Relaxed point defects in SrGa2O4 (P21/c)

Each is one defect in a periodic cell, named by the atoms that it adds and removes. Nearby atoms may have rearranged, and its site needn't be the most stable one. Unless it was free, the lattice is the bulk crystal's, which may come from another functional.

Na in place of one Sr atom (Ga32NaO64Sr15, charge +3), relaxed in r2SCAN:
112
Lattice="8.3873 -8.9895 0.0021 -8.3873 -8.9895 -0.0021 -7.6436 0 -10.6633" pbc="T T T"
O -13.907 -9.713 -10.266
O -5.467 -9.699 -10.291
O -5.729 -12.874 -10.161
O -5.686 -3.9 -10.157
O -6.43 -15.761 -9.961
O -6.49 -6.766 -9.893
O -11.957 -6.043 -9.759
O -3.57 -6.066 -9.723
Ga -10.272 -5.313 -9.489
Ga -1.863 -5.337 -9.464
Ga -5.289 -14.471 -9.315
Sr -12.147 -11.191 -9.273
Ga -5.279 -5.497 -9.312
Sr -7.638 -2.642 -9.298
Ga -6.336 -17.417 -9.19
Sr -7.665 -11.642 -9.247
Sr -3.775 -11.233 -9.213
Ga -6.293 -8.46 -9.221
Ga -9.52 -8.372 -9.229
Ga -1.11 -8.356 -9.187
O 0.439 -9.242 -8.76
O -7.942 -9.174 -8.716
O -10.197 -12.707 -8.57
O -1.785 -12.698 -8.575
O -9.565 -6.682 -8.473
O -1.161 -6.681 -8.431
O -10.787 -9.367 -8.279
O -2.415 -9.362 -8.269
O -5.493 -17.236 -7.561
O -4.97 -14.106 -7.54
O -5.644 -11.285 -7.492
O -5.566 -8.241 -7.52
O -5.156 -5.283 -7.482
O -5.582 -2.302 -7.5
O -7.737 -13.319 -7.24
O -7.735 -4.289 -7.21
Sr -3.406 -15.886 -7.085
Sr -3.362 -6.904 -7.069
Ga -9.498 -12.959 -6.854
Ga -1.126 -12.917 -6.851
Sr -7.719 -6.824 -6.811
Ga -6.038 -12.935 -6.646
Ga -10.241 -9.783 -6.595
Ga -1.849 -9.76 -6.589
Ga 2.771 -9.743 -6.566
Na 0.432 -6.766 -6.648
Ga -6.006 -3.903 -6.642
Ga -5.623 -9.768 -6.537
O -9.587 -11.325 -5.985
O -1.252 -11.32 -5.955
O -1.787 -14.299 -5.83
O -1.917 -5.249 -5.813
O -3.775 -9.627 -5.728
O -9.571 -8.312 -5.725
O -1.225 -8.29 -5.717
O -3.746 -0.64 -5.744
O -3.884 -17.358 -4.936
O -6.468 -9.691 -4.917
O 1.97 -9.732 -4.922
O -3.91 -8.373 -4.908
O -5.83 -12.703 -4.835
O -5.813 -3.709 -4.831
O -6.428 -6.685 -4.671
O 1.931 -6.681 -4.747
Ga -10.437 -8.221 -4.118
Ga -2.053 -8.221 -4.104
Ga 2.568 -8.205 -4.104
Ga -1.609 -14.08 -4.021
Ga -5.796 -8.23 -4.046
Ga -1.642 -5.089 -4.018
Sr -8.318 -11.158 -3.825
Sr 0.084 -11.151 -3.843
Ga -6.499 -5.066 -3.807
Ga 1.853 -5.095 -3.844
Sr -4.256 -11.103 -3.585
Sr -4.259 -2.082 -3.597
O 0.112 -13.688 -3.432
O 0.085 -4.702 -3.437
O -2.05 -15.682 -3.162
O -2.478 -12.717 -3.176
O -2.507 -3.723 -3.167
O -2.09 -9.745 -3.115
O -2.063 -6.695 -3.146
O -2.098 -0.74 -3.109
O -5.221 -8.645 -2.373
O 3.152 -8.614 -2.42
O -6.454 -11.306 -2.18
O 1.947 -11.299 -2.189
O -5.801 -5.276 -2.1
O 2.556 -5.3 -2.119
O -8.071 -8.826 -1.979
O 0.316 -8.83 -1.955
Sr 0.017 -15.366 -1.382
Ga -6.502 -9.619 -1.405
Ga 1.908 -9.608 -1.434
Ga -1.329 -9.541 -1.429
Sr -3.895 -6.8 -1.385
Sr 4.505 -6.806 -1.383
Sr 0.012 -6.376 -1.397
Ga -1.329 -0.531 -1.42
Ga -2.34 -12.514 -1.343
Ga -2.347 -3.51 -1.342
Ga -5.745 -12.692 -1.195
Ga 2.648 -12.667 -1.169
O -4.052 -11.943 -0.943
O 4.34 -11.933 -0.891
O -1.135 -11.237 -0.771
O -1.116 -2.244 -0.807
O -1.935 -14.115 -0.512
O -1.913 -5.109 -0.513
O -2.126 -8.273 -0.374
O 6.277 -8.255 -0.35

Na in place of one Sr atom (Ga32NaO64Sr15, charge +2, atomic moments summing to 0.9 μB), loosely relaxed in r2SCAN:
112
Lattice="8.3873 -8.9895 0.0021 -8.3873 -8.9895 -0.0021 -7.6436 0 -10.6633" pbc="T T T"
O -3.721 -13.832 -10.441
O -6.299 -13.097 -10.395
O -13.914 -9.854 -10.258
O -5.774 -9.888 -10.157
O -5.873 -3.888 -10.185
O -6.037 -15.906 -10.008
O -3.62 -5.947 -9.965
O -6.449 -6.803 -9.826
Ga -10.335 -5.058 -9.682
Ga -1.943 -5.331 -9.519
Ga -5.342 -14.34 -9.413
Ga -9.697 -8.332 -9.374
Ga -1.044 -8.269 -9.42
Ga -5.299 -5.46 -9.379
Sr -7.797 -11.455 -9.295
Sr -7.744 -2.559 -9.288
Ga -6.145 -17.518 -9.157
Sr -12.278 -11.406 -9.054
Ga -6.313 -8.486 -9.119
O -3.483 -9.38 -8.786
O 0.476 -9.018 -8.761
O -10.216 -6.643 -8.748
O -10.17 -12.762 -8.555
Na -3.951 -11.729 -8.622
O -8.077 -8.88 -8.635
O -1.737 -12.625 -8.543
O -10.799 -9.516 -8.486
O -1.337 -6.746 -8.47
O -2.185 -9.572 -8.443
O -4.89 -13.976 -7.672
O -4.874 -4.948 -7.633
O -6.036 -11.283 -7.523
O -5.484 -8.272 -7.458
O -6.018 -2.211 -7.524
O -5.522 -17.249 -7.421
O -7.715 -13.697 -7.278
O -7.69 -4.635 -7.343
Ga -9.38 -12.981 -6.895
Ga -0.986 -13.011 -6.884
Sr -3.466 -6.803 -6.943
Sr -3.478 -15.827 -6.845
Sr -7.977 -7.065 -6.759
Ga -6.137 -12.936 -6.724
Ga -10.397 -9.953 -6.728
Sr 0.477 -7.142 -6.679
Ga -6.097 -3.899 -6.749
Ga -5.344 -9.888 -6.571
Ga -1.986 -10.105 -6.482
Ga -5.379 -0.853 -6.462
O -9.214 -11.279 -6.23
O -0.739 -11.347 -6.121
O -3.677 -10.573 -6.09
O -3.674 -1.486 -6.117
O -9.891 -8.388 -5.85
O -1.502 -8.443 -5.88
O -1.716 -14.299 -5.798
O -1.759 -5.273 -5.807
O -6.085 -12.724 -4.887
O -6.102 -9.606 -4.904
O -5.935 -3.715 -4.92
O 2.209 -9.601 -4.804
O -3.912 -7.453 -4.575
O -6.776 -6.745 -4.626
O -4.015 -16.516 -4.503
O 1.448 -6.701 -4.386
Ga -2.295 -17.162 -4.185
Ga -2.269 -8.22 -4.197
Sr -8.045 -10.781 -4.104
Ga -5.595 -8.034 -4.063
Ga -1.553 -14.12 -3.964
Ga -1.649 -5.213 -4.014
Sr 0.377 -11.021 -3.917
Ga 2.682 -8.029 -3.933
Ga -6.63 -5.077 -3.895
Sr -4.114 -2.273 -3.831
Sr -4.278 -11.185 -3.698
Ga 1.638 -4.988 -3.737
O 0.077 -13.45 -3.377
O -2.154 -9.81 -3.282
O -2.101 -0.79 -3.27
O -1.639 -15.791 -3.155
O -1.575 -6.85 -3.181
O -0.141 -4.345 -3.174
O -2.784 -13.065 -3.089
O -2.794 -4.171 -2.961
O -5.195 -8.518 -2.308
O -6.399 -11.259 -2.24
O -5.826 -5.328 -2.241
O 0.367 -9.226 -2.056
O 2.964 -8.36 -2.128
O 2.439 -5.221 -2.101
O 2.628 -11.341 -1.96
O -8.023 -8.859 -1.988
Sr -3.709 -6.613 -1.712
Sr 4.599 -6.594 -1.66
Ga -1.435 -3.788 -1.72
Ga -1.391 -9.624 -1.583
Ga -1.317 -0.518 -1.605
Sr 0.159 -15.352 -1.389
Ga -6.413 -9.578 -1.414
Sr 0.263 -6.753 -1.432
Ga -2.415 -12.594 -1.324
Ga 2.014 -9.701 -1.297
Ga -5.801 -12.625 -1.152
Ga 2.615 -12.917 -1.051
O -1.144 -2.218 -0.902
O -4.088 -12.043 -0.772
O -1.251 -11.279 -0.844
O -2.042 -8.244 -0.553
O -1.858 -14.163 -0.495
O 6.257 -8.265 -0.519
O -1.561 -5.133 -0.49

Na in place of one Sr atom (Ga32NaO64Sr15, charge -1), relaxed in r2SCAN:
112
Lattice="8.3873 -8.9895 0.0021 -8.3873 -8.9895 -0.0021 -7.6436 0 -10.6633" pbc="T T T"
O -5.977 -13.029 -10.294
O -13.883 -9.79 -10.245
O -5.614 -9.829 -10.241
O -5.861 -3.927 -10.208
O -11.99 -5.963 -9.974
O -3.573 -5.943 -9.955
O -6.416 -6.82 -9.872
O -6.441 -15.837 -9.85
Ga -10.326 -5.306 -9.494
Ga -1.881 -5.332 -9.492
Ga -5.282 -14.476 -9.375
Ga -5.263 -5.484 -9.374
Sr -7.657 -11.552 -9.283
Na -3.796 -11.106 -9.268
Ga -9.594 -8.382 -9.263
Ga -1.235 -8.421 -9.263
Sr -7.818 -2.631 -9.264
Ga -6.284 -17.521 -9.163
Ga -6.258 -8.507 -9.156
Sr -12.257 -11.347 -9.053
O 0.396 -9.141 -8.752
O -7.975 -9.065 -8.68
O -10.174 -12.745 -8.527
O -1.771 -12.739 -8.527
O -9.711 -6.714 -8.45
O -1.281 -6.732 -8.46
O -10.796 -9.469 -8.371
O -2.455 -9.45 -8.359
O -5.006 -14.196 -7.569
O -5.835 -11.268 -7.569
O -4.897 -5.049 -7.609
O -5.971 -2.274 -7.552
O -5.517 -17.308 -7.474
O -5.489 -8.265 -7.479
O -7.691 -13.534 -7.264
O -7.71 -4.619 -7.244
Sr -3.413 -15.9 -6.951
Sr -3.384 -6.904 -6.955
Ga -9.394 -12.963 -6.844
Ga -1.04 -12.993 -6.843
Sr 0.546 -7.042 -6.755
Ga -6.016 -12.909 -6.742
Sr -7.878 -7.101 -6.729
Ga -6.073 -3.94 -6.724
Ga -10.404 -9.954 -6.619
Ga -2.016 -9.965 -6.644
Ga -5.319 -9.855 -6.527
Ga -5.398 -0.886 -6.487
O -0.851 -11.3 -6.153
O -9.234 -11.276 -6.141
O -3.695 -1.464 -6.033
O -3.651 -10.27 -5.865
O -1.794 -14.271 -5.756
O -9.806 -8.405 -5.774
O -1.369 -8.41 -5.787
O -1.767 -5.264 -5.775
O -5.836 -12.709 -4.915
O -6.24 -9.563 -4.921
O 2.164 -9.593 -4.856
O -5.856 -3.715 -4.916
O -3.953 -16.529 -4.597
O -3.942 -7.461 -4.585
O -6.802 -6.683 -4.525
O 1.589 -6.696 -4.518
Ga -2.259 -8.149 -4.187
Ga -2.256 -17.125 -4.147
Ga -5.627 -8.022 -4.073
Ga 2.747 -8.03 -4.026
Ga -1.568 -5.08 -3.957
Ga -1.567 -14.061 -3.947
Sr -8.153 -10.885 -3.944
Sr 0.217 -10.888 -3.943
Ga 1.771 -4.995 -3.851
Ga -6.612 -4.991 -3.834
Sr -4.248 -11.104 -3.676
Sr -4.246 -2.14 -3.687
O 0.067 -13.376 -3.416
O 0.069 -4.386 -3.433
O -2.162 -9.7 -3.172
O -2.145 -0.718 -3.176
O -1.667 -15.723 -3.107
O -2.733 -12.948 -3.05
O -1.655 -6.747 -3.132
O -2.735 -3.974 -3.055
O -5.258 -8.498 -2.307
O 3.117 -8.474 -2.261
O 2.029 -11.252 -2.214
O -6.365 -11.24 -2.212
O -5.827 -5.204 -2.163
O 2.528 -5.212 -2.153
O 0.314 -8.879 -1.963
O -8.072 -8.855 -1.914
Sr -3.769 -6.624 -1.645
Sr 4.616 -6.625 -1.613
Ga -1.378 -9.477 -1.499
Ga -1.378 -0.496 -1.484
Sr 0.163 -15.335 -1.368
Ga -6.45 -9.566 -1.392
Ga 1.929 -9.587 -1.387
Sr 0.13 -6.393 -1.402
Ga -2.375 -12.497 -1.284
Ga -2.394 -3.513 -1.281
Ga -5.766 -12.636 -1.168
Ga 2.645 -12.631 -1.135
O -1.216 -11.164 -0.792
O -1.183 -2.202 -0.836
O -4.071 -12.01 -0.73
O 4.32 -11.988 -0.729
O -1.804 -14.065 -0.466
O -1.805 -5.076 -0.454
O -2.122 -8.193 -0.419
O 6.222 -8.216 -0.418

Na in place of one Sr atom (Ga32NaO64Sr15, atomic moments summing to 0.9 μB), loosely relaxed in r2SCAN:
112
Lattice="8.3873 -8.9895 0.0021 -8.3873 -8.9895 -0.0021 -7.6436 0 -10.6633" pbc="T T T"
O -5.985 -13.05 -10.29
O -13.872 -9.794 -10.257
O -5.613 -9.822 -10.235
O -5.843 -3.923 -10.204
O -6.431 -6.802 -9.901
O -11.991 -5.98 -9.925
O -3.566 -5.977 -9.901
O -6.45 -15.855 -9.835
Ga -10.324 -5.293 -9.483
Ga -1.87 -5.325 -9.495
Ga -5.295 -14.489 -9.363
Ga -5.268 -5.485 -9.373
Sr -7.633 -11.552 -9.269
Ga -9.607 -8.384 -9.254
Ga -1.203 -8.408 -9.277
Sr -7.812 -2.661 -9.291
Ga -6.284 -17.547 -9.164
Na -3.762 -11.132 -9.244
Ga -6.29 -8.487 -9.188
Sr -12.251 -11.35 -9.048
O 0.395 -9.176 -8.752
O -7.985 -9.074 -8.68
O -10.169 -12.743 -8.53
O -1.784 -12.72 -8.525
O -9.698 -6.706 -8.458
O -1.227 -6.718 -8.476
O -10.822 -9.45 -8.363
O -2.472 -9.381 -8.34
O -5.043 -14.217 -7.559
O -4.925 -5.055 -7.604
O -5.981 -2.271 -7.557
O -5.525 -17.313 -7.477
O -5.729 -11.284 -7.538
O -5.533 -8.231 -7.499
O -7.688 -13.483 -7.247
O -7.731 -4.583 -7.229
Sr -3.363 -6.905 -7.077
Sr -3.415 -15.911 -6.972
Ga -1.069 -12.99 -6.839
Ga -9.41 -12.948 -6.84
Sr 0.628 -6.999 -6.798
Ga -6.002 -12.919 -6.71
Ga -1.937 -9.891 -6.665
Sr -7.901 -7.066 -6.734
Ga -6.081 -3.929 -6.718
Ga -10.414 -9.942 -6.614
Ga -5.423 -9.798 -6.549
Ga -5.401 -0.888 -6.488
O -9.246 -11.265 -6.133
O -0.967 -11.308 -6.091
O -3.701 -1.468 -6.035
O -1.802 -14.276 -5.756
O -3.676 -10.048 -5.839
O -9.814 -8.39 -5.779
O -1.271 -8.388 -5.784
O -1.809 -5.253 -5.786
O -5.802 -12.722 -4.891
O -6.311 -9.596 -4.931
O 2.161 -9.598 -4.858
O -5.86 -3.702 -4.908
O -3.92 -7.855 -4.786
O -3.964 -16.526 -4.611
O -6.687 -6.672 -4.57
O 1.574 -6.7 -4.507
Ga -2.268 -17.113 -4.154
Ga -2.138 -8.185 -4.178
Ga -5.678 -8.091 -4.068
Ga 2.743 -8.032 -4.032
Ga -1.599 -5.045 -3.974
Ga -1.572 -14.063 -3.947
Sr -8.207 -10.911 -3.915
Sr 0.243 -10.923 -3.931
Ga -6.589 -4.99 -3.826
Ga 1.773 -5.003 -3.839
Sr -4.25 -2.104 -3.69
Sr -4.257 -11.09 -3.615
O 0.079 -13.413 -3.413
O 0.054 -4.413 -3.438
O -2.12 -9.72 -3.167
O -2.136 -0.706 -3.185
O -1.679 -15.719 -3.103
O -2.714 -12.919 -3.061
O -1.796 -6.715 -3.148
O -2.738 -3.934 -3.057
O -5.212 -8.536 -2.336
O 3.131 -8.488 -2.271
O 2.042 -11.259 -2.201
O -6.376 -11.242 -2.215
O -5.812 -5.219 -2.156
O 2.514 -5.218 -2.138
O 0.322 -8.875 -1.969
O -8.052 -8.835 -1.932
Sr 4.607 -6.631 -1.6
Ga -1.354 -9.497 -1.476
Sr -3.792 -6.642 -1.537
Ga -1.364 -0.478 -1.499
Ga -6.447 -9.569 -1.397
Ga 1.942 -9.586 -1.387
Sr 0.104 -6.392 -1.415
Sr 0.142 -15.313 -1.345
Ga -2.371 -12.493 -1.289
Ga -2.392 -3.5 -1.28
Ga -5.766 -12.635 -1.169
Ga 2.645 -12.641 -1.125
O -1.173 -2.19 -0.861
O -4.07 -11.998 -0.75
O -1.196 -11.181 -0.775
O 4.32 -12.016 -0.684
O -1.821 -14.066 -0.475
O -2.111 -8.203 -0.417
O 6.24 -8.208 -0.424
O -1.805 -5.062 -0.447

As in place of one O atom (AsGa32O63Sr16, charge -1), loosely relaxed in r2SCAN:
112
Lattice="8.3873 -8.9895 0.0021 -8.3873 -8.9895 -0.0021 -7.6436 0 -10.6633" pbc="T T T"
O -5.643 -12.656 -10.165
O -14.029 -9.906 -10.197
O -5.435 -9.712 -10.228
O -5.794 -3.946 -10.233
O -3.52 -5.865 -10.026
O -11.897 -5.832 -9.984
O -6.389 -6.806 -9.891
As -7.091 -15.482 -9.717
Ga -10.15 -14.416 -9.537
Ga -10.189 -5.332 -9.511
Ga -5.197 -5.5 -9.411
Sr -7.702 -2.671 -9.353
Ga -5.174 -14.302 -9.34
Sr -7.697 -11.618 -9.268
Ga -9.586 -8.424 -9.26
Ga -6.253 -8.479 -9.152
Ga -1.246 -8.505 -9.202
Ga -6.401 -17.585 -9.096
Sr -12.218 -11.409 -9.091
Sr -3.818 -11.35 -9.079
O -7.951 -9.124 -8.772
O -10.013 -12.822 -8.561
O -1.652 -12.724 -8.578
O 0.294 -9.347 -8.607
O -9.668 -6.75 -8.454
O -10.767 -9.539 -8.386
O -1.459 -6.838 -8.388
O -2.507 -9.491 -8.269
O -4.643 -13.781 -7.598
O -4.847 -5.063 -7.645
O -5.923 -2.302 -7.58
O -5.931 -11.191 -7.513
O -5.498 -17.362 -7.447
O -5.562 -8.221 -7.432
O -7.664 -4.638 -7.21
Sr -3.447 -15.868 -7.022
O -7.602 -13.58 -7.01
Ga -0.982 -12.981 -6.859
Sr -3.417 -6.898 -6.887
Ga -9.341 -13.001 -6.82
Ga -6.01 -3.952 -6.765
Ga -5.941 -12.86 -6.675
Sr -7.918 -7.095 -6.669
Sr 0.462 -7.085 -6.694
Ga -10.414 -9.992 -6.619
Ga -2.04 -9.968 -6.551
Ga -5.402 -9.795 -6.455
Ga -5.381 -0.927 -6.475
O -9.231 -11.3 -6.139
O -0.928 -11.338 -6.06
O -3.684 -1.518 -6.015
O -3.725 -10.297 -5.874
O -1.774 -14.295 -5.844
O -9.834 -8.421 -5.808
O -1.772 -5.291 -5.776
O -1.415 -8.43 -5.701
O -5.707 -3.761 -4.969
O -5.725 -12.72 -4.855
O 2.121 -9.639 -4.866
O -6.297 -9.537 -4.851
O -4.024 -16.577 -4.721
O -3.983 -7.479 -4.491
O 1.544 -6.712 -4.469
O -6.865 -6.687 -4.405
Ga -2.34 -17.134 -4.216
Ga -2.282 -8.139 -4.107
Ga 2.71 -8.063 -4.066
Ga -1.607 -14.009 -4.046
Ga -5.671 -8.024 -3.98
Ga -1.536 -5.095 -3.969
Sr -8.206 -10.903 -3.892
Sr 0.151 -10.867 -3.884
Ga 1.801 -4.998 -3.858
Ga -6.564 -4.932 -3.896
Sr -4.237 -2.14 -3.683
O 0.078 -13.37 -3.556
Sr -4.265 -11.07 -3.618
O 0.095 -4.403 -3.43
O -1.794 -15.682 -3.227
O -2.219 -0.687 -3.189
O -2.659 -12.828 -3.134
O -2.175 -9.689 -3.112
O -1.658 -6.734 -3.095
O -2.693 -3.968 -3.097
O 3.107 -8.481 -2.305
O -6.39 -11.232 -2.202
O 2.019 -11.22 -2.23
O -5.368 -8.437 -2.197
O 2.567 -5.217 -2.162
O -5.81 -5.134 -2.202
O -8.145 -8.935 -2.019
Sr 0.215 -15.453 -1.89
O 0.306 -8.878 -1.875
Sr 4.618 -6.686 -1.587
Sr -3.785 -6.627 -1.611
Ga -1.446 -0.52 -1.491
Ga 1.949 -9.569 -1.373
Ga -1.387 -9.496 -1.435
Sr 0.201 -6.394 -1.448
Ga -2.369 -12.519 -1.322
Ga -6.541 -9.583 -1.334
Ga -2.321 -3.538 -1.335
Ga -5.734 -12.63 -1.199
Ga 2.695 -12.58 -1.183
O -1.114 -2.229 -0.909
O -4.051 -11.93 -0.822
O 4.404 -11.922 -0.829
O -1.183 -11.206 -0.797
O -1.854 -14.129 -0.595
O -1.711 -5.076 -0.479
O 6.08 -8.377 -0.353
O -2.202 -8.229 -0.399

As in place of one O atom (AsGa32O63Sr16, charge +1), loosely relaxed in r2SCAN:
112
Lattice="8.3873 -8.9895 0.0021 -8.3873 -8.9895 -0.0021 -7.6436 0 -10.6633" pbc="T T T"
O -13.919 -9.882 -10.22
O -5.531 -9.737 -10.208
O -5.669 -3.968 -10.177
O -5.735 -12.666 -10.089
O -6.229 -6.775 -9.965
O -12.124 -5.915 -9.895
As -7.15 -15.664 -9.818
Ga -10.046 -14.306 -9.613
O -3.309 -6.153 -9.633
Ga -10.397 -5.306 -9.487
Sr -7.711 -2.838 -9.369
Sr -7.732 -11.426 -9.261
Ga -1.125 -8.545 -9.325
Ga -9.626 -8.37 -9.269
Ga -5.068 -5.508 -9.347
Ga -5.314 -14.22 -9.161
Ga -6.247 -8.413 -9.162
Ga -6.382 -17.771 -9.022
Sr -12.2 -11.399 -8.998
Sr -3.85 -11.209 -9.045
O -0.482 -6.706 -8.892
O 0.304 -9.478 -8.655
O -7.961 -8.967 -8.739
O -9.977 -12.817 -8.554
O -1.786 -12.695 -8.57
O -9.765 -6.702 -8.465
O -10.741 -9.532 -8.372
O -2.485 -9.165 -8.279
O -4.853 -5.013 -7.58
O -5.95 -2.252 -7.57
O -4.73 -13.813 -7.463
O -5.995 -11.159 -7.499
O -5.541 -17.361 -7.415
O -5.545 -8.167 -7.448
O -7.713 -4.576 -7.28
O -7.577 -13.642 -7.138
Sr -3.453 -15.894 -6.996
Ga -1.039 -12.94 -6.874
Sr -3.407 -6.876 -6.933
Ga -9.285 -13.011 -6.823
Sr -7.967 -7.043 -6.691
Ga -6.068 -3.909 -6.749
Ga -6.015 -12.797 -6.62
Ga -10.385 -9.996 -6.605
Ga -2.004 -9.883 -6.612
Ga -5.409 -9.743 -6.491
Sr 0.575 -7.13 -6.518
Ga -5.363 -0.927 -6.412
O -9.172 -11.306 -6.172
O -0.928 -11.275 -6.12
O -3.708 -10.355 -6.084
O -3.666 -1.562 -6.03
O -1.809 -14.27 -5.866
O -9.828 -8.421 -5.795
O -1.685 -5.326 -5.787
O -1.413 -8.348 -5.746
O 2.07 -9.611 -4.853
O -6.234 -9.529 -4.853
O -5.833 -3.696 -4.941
O -4.061 -16.716 -4.78
O -5.879 -12.638 -4.805
O -3.986 -7.509 -4.595
O -6.887 -6.671 -4.409
O 1.576 -6.694 -4.38
Ga -2.374 -17.179 -4.217
Ga -1.69 -14.009 -4.066
Ga -2.283 -8.101 -4.133
Ga 2.708 -8.082 -3.995
Ga -5.664 -7.983 -4.005
Ga -1.555 -5.08 -3.956
Sr -8.105 -10.932 -3.937
Sr 0.145 -10.906 -3.899
Ga -6.614 -4.917 -3.863
Sr -4.237 -11.023 -3.758
Ga 1.79 -4.979 -3.767
Sr -4.267 -2.146 -3.66
O 0.002 -13.41 -3.542
O 0.068 -4.41 -3.356
O -1.93 -15.679 -3.24
O -2.707 -12.789 -3.164
O -2.172 -9.669 -3.166
O -2.191 -0.748 -3.225
O -1.698 -6.718 -3.089
O -2.756 -3.99 -3.089
O 3.147 -8.539 -2.261
O -6.247 -11.242 -2.19
O 1.979 -11.245 -2.19
O -5.365 -8.386 -2.214
O -5.905 -5.155 -2.147
O 2.597 -5.227 -2.108
Sr 0.13 -15.534 -2.037
O -8.103 -9.014 -2.038
O 0.304 -8.837 -1.893
Sr -3.809 -6.597 -1.593
Ga -1.396 -9.461 -1.482
Sr 4.587 -6.726 -1.477
Ga -1.409 -0.607 -1.547
Ga -2.314 -12.502 -1.379
Ga -6.472 -9.594 -1.361
Ga 1.911 -9.581 -1.365
Sr 0.134 -6.374 -1.401
Ga -2.392 -3.559 -1.323
Ga -5.644 -12.635 -1.163
Ga 2.621 -12.603 -1.121
O -1.156 -11.176 -0.857
O -1.154 -2.287 -0.874
O 4.338 -11.977 -0.754
O -1.783 -14.136 -0.664
O -3.952 -12.143 -0.618
O 6.163 -8.39 -0.437
O -2.219 -8.222 -0.416
O -1.864 -5.11 -0.436

As in place of one O atom (AsGa32O63Sr16, charge +3), loosely relaxed in r2SCAN:
112
Lattice="8.3873 -8.9895 0.0021 -8.3873 -8.9895 -0.0021 -7.6436 0 -10.6633" pbc="T T T"
O -13.767 -9.583 -10.257
O -5.575 -9.748 -10.195
O -5.724 -3.855 -10.195
O -6.435 -6.717 -9.902
O -11.977 -6.08 -9.904
Ga -10.657 -14.005 -9.767
O -3.594 -6.236 -9.757
O -6.618 -15.56 -9.695
Ga -5.11 -14.082 -9.646
Ga -10.318 -5.298 -9.488
Ga -1.056 -8.34 -9.385
Ga -9.602 -8.276 -9.271
Ga -5.275 -5.448 -9.335
Sr -7.758 -2.629 -9.285
As -7.94 -14.348 -9.244
Ga -6.228 -8.375 -9.169
Ga -6.211 -17.415 -9.131
Sr -12.292 -11.266 -8.985
Sr -8.155 -11.126 -9.015
Sr -3.8 -11.125 -9.025
O 0.499 -9.057 -8.728
O -0.825 -6.49 -8.722
O -7.938 -8.797 -8.625
O -10.158 -12.801 -8.48
O -1.808 -12.695 -8.539
O -10.481 -9.715 -8.487
O -2.33 -9.178 -8.383
O -9.788 -6.677 -8.383
O -4.896 -13.798 -7.815
O -6.148 -11.187 -7.559
O -4.863 -4.935 -7.607
O -5.97 -2.175 -7.568
O -5.433 -17.204 -7.476
O -5.455 -8.208 -7.482
O -7.704 -4.529 -7.303
O -7.711 -13.841 -7.216
Sr -3.395 -6.845 -7
Sr -3.483 -15.661 -6.934
Ga -1.022 -12.912 -6.86
Ga -9.439 -13.055 -6.776
Ga -6.094 -12.871 -6.795
Ga -2.003 -9.897 -6.676
Sr -7.92 -7.003 -6.717
Ga -6.076 -3.846 -6.741
Ga -10.344 -9.975 -6.645
Ga -5.427 -9.798 -6.554
Ga -5.334 -0.819 -6.496
Sr 0.588 -7.388 -6.444
O -9.116 -11.329 -6.258
O -3.712 -10.514 -6.33
O -0.842 -11.215 -6.177
O -3.65 -1.483 -6.108
O -1.805 -14.166 -5.768
O -9.81 -8.409 -5.839
O -1.467 -8.386 -5.763
O -1.797 -5.309 -5.709
O -5.905 -12.759 -4.976
O -6.14 -9.595 -4.866
O 2.102 -9.506 -4.945
O -5.921 -3.628 -4.927
O -3.974 -7.553 -4.689
O -3.974 -16.542 -4.63
O -6.875 -6.668 -4.44
O 1.57 -6.732 -4.376
Ga -2.28 -17.171 -4.222
Ga -2.31 -8.129 -4.14
Ga -5.639 -7.985 -4.065
Ga -1.558 -14.079 -3.962
Sr -4.12 -11.222 -3.976
Sr -8.043 -10.935 -3.982
Ga 2.768 -8.058 -3.975
Sr 0.271 -10.912 -3.943
Ga -1.569 -5.068 -3.895
Ga 1.779 -5.012 -3.808
Ga -6.602 -4.929 -3.846
Sr -4.247 -2.161 -3.67
O 0.051 -13.394 -3.374
O 0.083 -4.384 -3.386
O -1.673 -15.765 -3.182
O -2.205 -9.717 -3.181
O -2.145 -0.756 -3.239
O -1.689 -6.746 -3.109
O -2.726 -12.987 -3.011
O -2.747 -3.971 -3.016
O 3.174 -8.612 -2.261
O -5.878 -11.246 -2.151
O -5.396 -8.251 -2.25
O 2.613 -5.256 -2.155
O -5.808 -5.193 -2.193
O 2.013 -11.328 -2.121
O -7.994 -9.142 -2.06
O 0.327 -8.923 -1.985
Sr 0.352 -15.654 -1.801
Sr 4.643 -6.766 -1.626
Sr -3.748 -6.575 -1.613
Ga -1.347 -0.59 -1.571
Ga -1.382 -9.473 -1.522
Ga -6.311 -9.597 -1.422
Ga 1.917 -9.639 -1.358
Sr 0.124 -6.422 -1.418
Ga -2.148 -12.588 -1.328
Ga -2.401 -3.529 -1.248
Ga -5.561 -12.738 -1.136
Ga 2.597 -12.709 -1.03
O -1.229 -2.211 -0.76
O -1.229 -11.149 -0.75
O 4.314 -12.031 -0.641
O 6.424 -8.193 -0.521
O -1.596 -14.18 -0.397
O -3.809 -12.665 -0.359
O -2.088 -8.174 -0.431
O -1.799 -5.089 -0.431
